Relaxed structures from a DFT study of gaseous SnCl(NH2)3; name: triamidochlorotin

They can include metastable forms and fragments. An ion may have rearranged or come apart. Learned potentials proposed many of the starting structures.

The neutral form of SnCl(NH2)3 (1 Cl, 6 H, 3 N and 1 Sn atoms, singlet), relaxed in ωB97X-D3(BJ):
11
pbc="F F F"
Sn 0.039 -0.077 0.231
Cl 0.423 -0.793 2.424
N -1.773 -0.685 -0.354
H -2.163 -1.432 0.204
H -2.446 0.069 -0.404
N 0.136 1.919 0.164
H 0.976 2.26 -0.287
H 0.039 2.376 1.061
N 1.43 -0.855 -0.976
H 1.074 -1.602 -1.559
H 2.264 -1.18 -0.504

The cation of SnCl(NH2)3 (1 Cl, 6 H, 3 N and 1 Sn atoms, charge +1, doublet), relaxed in ωB97X-D3(BJ):
11
pbc="F F F"
Sn 0.326 -0.114 0.41
Cl 0.011 -1.211 2.365
N -1.774 -0.397 -0.258
H -2.526 0.276 -0.09
H -2.114 -1.213 -0.773
N 0.286 1.846 0.486
H 0.933 2.348 -0.108
H 0.279 2.251 1.413
N 1.183 -1.127 -1.033
H 1.827 -0.632 -1.636
H 1.567 -2.027 -0.776

The anion of SnCl(NH2)3 (1 Cl, 6 H, 3 N and 1 Sn atoms, charge -1, doublet), relaxed in ωB97X-D3(BJ):
11
pbc="F F F"
Sn 0.299 -0.35 0.49
Cl -0.541 -0.249 2.996
N -1.547 -1.031 -0.148
H -2.19 -0.96 0.634
H -1.891 -0.397 -0.865
N 0.256 1.715 0.37
H 1.01 2.07 -0.207
H 0.329 2.132 1.291
N 1.202 -0.647 -1.428
H 0.863 -1.537 -1.784
H 2.21 -0.748 -1.347
